Relaxed surfaces of Ba4P2S (I-42d)

Miller indices refer to the conventional cell with roughly a = 9.7 Å, c = 9.7 Å. A slab's termination, or an adsorbate's site, needn't be the most stable one. Unless it was free, the lattice is the bulk crystal's, which may come from another functional.

A (100) slab (24 Ba, 12 P and 6 S atoms), relaxed in r2SCAN+rVV10 with the first 19 atoms held:
42
Lattice="9.6863 0 0 0 9.6565 0 0 0 30.3295" pbc="T T F"
S 4.843 4.828 12.072
S 0 7.242 12.072
Ba 7.92 4.245 12.743
Ba 6.609 7.825 12.743
P 7.265 1.207 13.306
Ba 0.671 0.583 13.838
Ba 4.172 1.831 13.838
P 1.234 3.621 14.493
P 3.609 8.449 14.493
Ba 4.172 5.411 15.149
Ba 0.671 6.659 15.149
P 7.265 6.035 15.681
Ba 7.92 2.997 16.244
Ba 6.609 9.073 16.244
S 0 0 16.915
S 4.843 2.414 16.915
Ba 1.766 2.997 17.586
Ba 3.077 9.073 17.586
P 2.422 6.035 18.149
Ba 1.182 2.965 8.112
P 2.32 5.671 8.701
Ba 5.38 5.59 9.018
Ba 9.071 6.611 9.065
P 8.13 3.653 9.53
P 6.304 8.437 9.714
Ba 5.386 1.765 10.16
Ba 8.796 0.645 10.531
P 2.251 1.335 10.744
Ba 3.039 7.978 11.068
Ba 1.852 4.354 11.526
Ba 5.449 5.393 18.573
Ba 9.08 6.673 18.571
P 8.291 3.682 19.57
P 6.238 8.383 19.57
Ba 9.133 0.475 20.121
Ba 5.399 1.933 20.123
P 2.423 1.204 20.207
Ba 1.584 4.221 21.081
Ba 3.256 7.841 21.077
S 4.534 4.859 21.542
S 0.308 7.206 21.541
Ba 7.262 6.037 21.839

A (100) slab (24 Ba, 12 P and 6 S atoms), relaxed in r2SCAN+rVV10 with the first 16 atoms held:
42
Lattice="9.6863 0 0 0 9.6565 0 0 0 30.3295" pbc="T T F"
S 4.843 4.828 12.743
S 0 7.242 12.743
Ba 7.92 4.245 13.414
Ba 6.609 7.825 13.414
P 7.265 1.207 13.977
Ba 0.671 0.583 14.509
Ba 4.172 1.831 14.509
P 1.234 3.621 15.165
P 3.609 8.449 15.165
Ba 4.172 5.411 15.82
Ba 0.671 6.659 15.82
P 7.265 6.035 16.353
Ba 7.92 2.997 16.915
Ba 6.609 9.073 16.915
S 0 0 17.586
S 4.843 2.414 17.586
S 4.417 2.547 8.165
Ba 1.602 3.377 8.514
Ba 3.722 9.199 8.597
P 2.384 6.272 9.325
Ba 5.379 5.293 9.537
Ba 9.024 6.679 9.784
P 8.454 3.711 10.336
P 6.228 8.4 10.277
Ba 5.521 1.876 10.911
Ba 8.924 0.687 11.064
P 2.362 1.196 11.371
Ba 1.792 4.256 12.092
Ba 3.047 7.851 12.052
Ba 1.792 2.986 18.238
Ba 3.047 9.048 18.277
P 2.362 6.047 18.959
Ba 8.924 6.556 19.265
Ba 5.521 5.366 19.418
P 8.454 3.531 19.993
P 6.228 8.499 20.053
Ba 9.024 0.563 20.545
Ba 5.379 1.949 20.793
P 2.384 0.971 21.004
Ba 3.722 7.7 21.732
Ba 1.602 3.865 21.815
S 4.417 4.695 22.164

A (100) slab (24 Ba, 12 P and 6 S atoms), relaxed in r2SCAN+rVV10 with the first 17 atoms held:
42
Lattice="9.6863 0 0 0 9.6565 0 0 0 29.7973" pbc="T T F"
P 2.422 6.035 12.211
Ba 5.514 5.411 12.743
Ba 9.015 6.659 12.743
P 8.453 3.621 13.399
P 6.077 8.449 13.399
Ba 9.015 0.583 14.055
Ba 5.514 1.831 14.055
P 2.422 1.207 14.587
Ba 1.766 4.245 15.149
Ba 3.077 7.825 15.149
S 4.843 4.828 15.82
S 0 7.242 15.82
Ba 7.92 4.245 16.492
Ba 6.609 7.825 16.492
P 7.265 1.207 17.054
Ba 0.671 0.583 17.586
Ba 4.172 1.831 17.586
Ba 0.608 0.646 8.038
Ba 4.235 1.768 8.038
P 1.68 3.438 8.574
P 3.163 8.632 8.574
Ba 4.204 5.689 9.165
Ba 0.639 6.382 9.165
P 7.265 6.035 9.912
Ba 7.951 3.086 10.391
Ba 6.579 8.985 10.391
S 9.562 0.101 10.923
S 4.967 2.314 10.923
Ba 1.86 2.978 11.708
Ba 2.983 9.092 11.708
P 1.272 3.611 18.203
P 3.571 8.46 18.203
Ba 4.222 5.48 19.007
Ba 0.622 6.59 19.007
P 7.265 6.035 19.116
Ba 7.802 3.054 20.03
Ba 6.728 9.017 20.03
S 9.645 0.498 20.638
S 4.885 1.916 20.638
Ba 2.083 3.072 21.25
Ba 2.761 8.998 21.25
P 2.422 6.035 21.517

A (112) slab (24 Ba, 12 P and 6 S atoms), relaxed in r2SCAN+rVV10 with the first 18 atoms held:
42
Lattice="8.38 0 0 0 13.6985 0 0 0 27.2327" pbc="T T F"
Ba 6.727 1.723 11.44
Ba 2.537 8.551 11.44
Ba 1.089 4.199 11.846
Ba 5.279 6.075 11.846
Ba 3.802 11.997 12.332
Ba 7.992 11.975 12.332
P 1.452 0.84 12.865
P 5.642 9.434 12.865
Ba 3.906 2.651 13.832
P 7.015 4.265 13.833
P 2.825 6.009 13.833
Ba 8.096 7.623 13.832
S 5.633 0 14.336
S 1.443 10.274 14.336
Ba 8.135 1.701 15.386
Ba 3.945 8.573 15.386
Ba 6.687 11.048 15.793
Ba 2.497 12.924 15.793
Ba 3.631 10.591 8.054
Ba 7.821 13.382 8.054
Ba 6.471 5.002 8.538
Ba 2.281 5.272 8.538
P 0.202 2.679 8.844
P 4.392 7.595 8.844
P 1.279 11.359 9.727
P 5.469 12.613 9.727
Ba 2.654 0.873 9.901
Ba 6.844 9.401 9.901
S 4.269 3.564 10.248
S 0.079 6.71 10.248
Ba 5.241 5.034 16.673
Ba 1.051 5.24 16.673
P 2.955 2.417 16.798
P 7.145 7.857 16.798
P 4.178 11.122 17.67
P 8.368 12.851 17.67
Ba 5.479 0.511 17.892
Ba 1.289 9.763 17.892
S 7.287 3.172 18.079
S 3.097 7.102 18.079
Ba 1.165 1.546 19.112
Ba 5.355 8.728 19.112

A (211) slab (24 Ba, 12 P and 6 S atoms), relaxed in r2SCAN+rVV10 with the first 16 atoms held:
42
Lattice="8.38 0 0 -0.0345 13.6774 0 0 0 27.6139" pbc="T T F"
Ba 1.726 5.097 11.809
Ba 5.878 6.917 11.852
Ba 3.204 12.82 12.394
Ba 7.394 12.809 12.375
S 1.408 1.729 12.863
P 5.59 10.261 12.854
Ba 7.286 3.49 13.81
Ba 3.135 8.508 13.792
P 4.181 5.166 13.86
S 0 6.86 13.851
P 5.589 0.877 14.326
P 1.4 11.135 14.364
Ba 3.135 2.62 15.41
Ba 7.325 9.448 15.416
Ba 0.314 0.086 15.805
Ba 4.508 11.942 15.761
Ba 3.442 0.454 8.086
Ba 0.545 5.956 8.544
Ba 4.729 5.706 8.57
P 2.597 3.378 8.89
S 6.748 8.131 8.961
Ba 0.129 1.597 9.839
Ba 4.568 10.256 9.778
P 1.617 12.332 9.801
S 5.549 13.625 10.065
P 2.795 7.581 10.287
P 7.003 4.319 10.5
Ba 0.396 9.606 10.862
Ba 4.489 2.591 11.419
Ba 5.948 6.07 16.227
Ba 1.924 6.104 16.687
S 4.102 8.722 16.816
P 0.053 3.39 17.121
S 2.886 0.041 17.684
Ba 5.881 1.348 17.669
Ba 1.501 10.562 17.774
P 7.025 11.938 17.778
P 4.315 4.16 18.281
P 8.071 7.753 18.27
Ba 2.064 2.403 19.238
Ba 5.839 9.548 19.169
Ba 7.076 5.045 19.418

A (001) slab (48 Ba, 24 P and 12 S atoms), relaxed in r2SCAN+rVV10 with the first 30 atoms held:
84
Lattice="9.6863 0 0 0 19.3726 0 0 0 30.2847" pbc="T T F"
S 0 4.843 12.728
S 0 14.529 12.728
Ba 6.609 4.172 13.311
Ba 3.077 5.514 13.311
Ba 6.609 13.858 13.311
Ba 3.077 15.201 13.311
P 3.609 2.422 13.935
P 6.077 7.265 13.935
P 3.609 12.108 13.935
P 6.077 16.951 13.935
Ba 6.609 0.671 14.559
Ba 3.077 9.015 14.559
Ba 6.609 10.358 14.559
Ba 3.077 18.701 14.559
S 0 0 15.142
S 0 9.686 15.142
Ba 0.671 3.077 15.725
Ba 9.015 6.609 15.725
Ba 0.671 12.764 15.725
Ba 9.015 16.295 15.725
P 7.265 3.609 16.349
P 2.422 6.077 16.349
P 7.265 13.296 16.349
P 2.422 15.763 16.349
Ba 4.172 3.077 16.973
Ba 5.514 6.609 16.973
Ba 4.172 12.764 16.973
Ba 5.514 16.295 16.973
S 4.843 0 17.556
S 4.843 9.686 17.556
S 4.847 0.004 8.341
Ba 7.81 0.374 8.516
Ba 1.881 18.997 8.512
Ba 1.713 9.11 8.594
Ba 7.97 10.265 8.589
P 0.792 2.483 9.119
P 8.849 7.363 9.128
P 0.833 12.004 9.135
P 8.897 16.894 9.125
Ba 1.843 5.306 9.668
Ba 7.847 14.07 9.684
Ba 7.909 4.225 9.75
Ba 1.773 15.143 9.764
S 4.841 14.497 10.543
S 4.843 4.873 10.562
Ba 4.24 1.815 10.772
Ba 5.445 17.552 10.775
Ba 5.604 7.813 10.951
Ba 4.083 11.56 10.956
P 2.551 8.507 11.442
P 7.135 10.848 11.439
P 7.268 1.287 11.537
P 2.42 18.105 11.53
Ba 0.669 1.741 12.137
Ba 9.02 17.624 12.149
Ba 9.141 7.895 12.168
Ba 0.542 11.487 12.183
Ba 7.898 0.572 18.117
Ba 1.791 9.107 18.146
Ba 7.93 10.342 18.123
Ba 1.754 18.724 18.092
P 8.496 7.145 18.841
P 1.234 12.107 18.763
P 8.451 16.942 18.771
P 1.191 2.556 18.852
Ba 7.82 4.085 19.34
Ba 1.866 5.595 19.344
Ba 7.866 13.919 19.502
Ba 1.825 15.15 19.499
S 4.843 4.858 19.711
S 4.844 14.517 19.739
Ba 4.328 1.787 20.514
Ba 5.351 7.895 20.542
Ba 4.275 11.52 20.624
Ba 5.413 17.554 20.588
P 7.239 10.465 21.145
P 2.441 18.588 21.127
P 7.291 0.88 21.152
P 2.393 8.812 21.17
Ba 0.527 1.622 21.676
Ba 9.156 8.055 21.679
Ba 0.402 11.616 21.785
Ba 9.281 17.445 21.778
S 0.005 14.527 21.96

A (321) slab (32 Ba, 16 P and 8 S atoms), relaxed in r2SCAN+rVV10 with the first 27 atoms held:
56
Lattice="8.38 0 0 -2.8508 20.8864 0 0 0 27.5427" pbc="T T F"
P 2.773 5.983 11.775
Ba 4.47 8.648 11.762
Ba 4.544 0.763 11.878
P 1.365 10.284 12.129
P 2.774 15.477 12.104
Ba 0.388 18.077 12.137
Ba 4.578 18.069 12.116
S 5.564 11.948 12.44
Ba 1.726 3.147 12.689
Ba 0.319 13.578 12.694
Ba 5.878 4.927 13.076
S -1.443 20.527 13.087
Ba 0.318 7.491 13.168
P -1.416 16.049 13.752
Ba 7.286 1.192 14.35
P 2.738 19.414 14.363
Ba 4.509 14.194 14.466
P 4.181 2.828 14.717
P 5.59 8.021 14.692
Ba -0.986 10.613 14.704
Ba 3.204 10.621 14.725
S 0 4.492 15.028
Ba 3.135 6.122 15.282
Ba 1.692 16.577 15.278
S 1.374 13.071 15.675
Ba 5.843 18.357 15.665
Ba 3.135 0.034 15.756
Ba 0.556 20.279 8.198
Ba 1.481 16.241 9.164
P 2.603 2.104 9.532
P 0.13 13.448 9.471
P -1.224 18.038 9.497
Ba 4.705 4.47 9.657
Ba 0.555 4.831 9.71
S 2.721 19.333 9.974
Ba 0.138 0.17 10.147
Ba -0.867 10.623 10.163
S 6.763 7.027 10.453
Ba 6.087 15.162 10.546
Ba 2.934 12.498 10.573
P 7 2.776 11.152
P 1.392 8.562 16.174
Ba 7.374 6.725 16.87
P 5.324 11.931 16.86
Ba -1.287 14.71 17.024
P 4.225 16.158 17.19
P 0.024 0.564 17.255
Ba 2.115 3.097 17.443
Ba 5.995 2.906 17.514
S 0.011 17.956 17.48
Ba 4.119 8.819 17.68
Ba 2.965 19.325 17.862
S 4.598 5.718 17.996
Ba 3.095 13.486 18.128
P 4 0.939 18.679
Ba -1.113 20.063 19.385
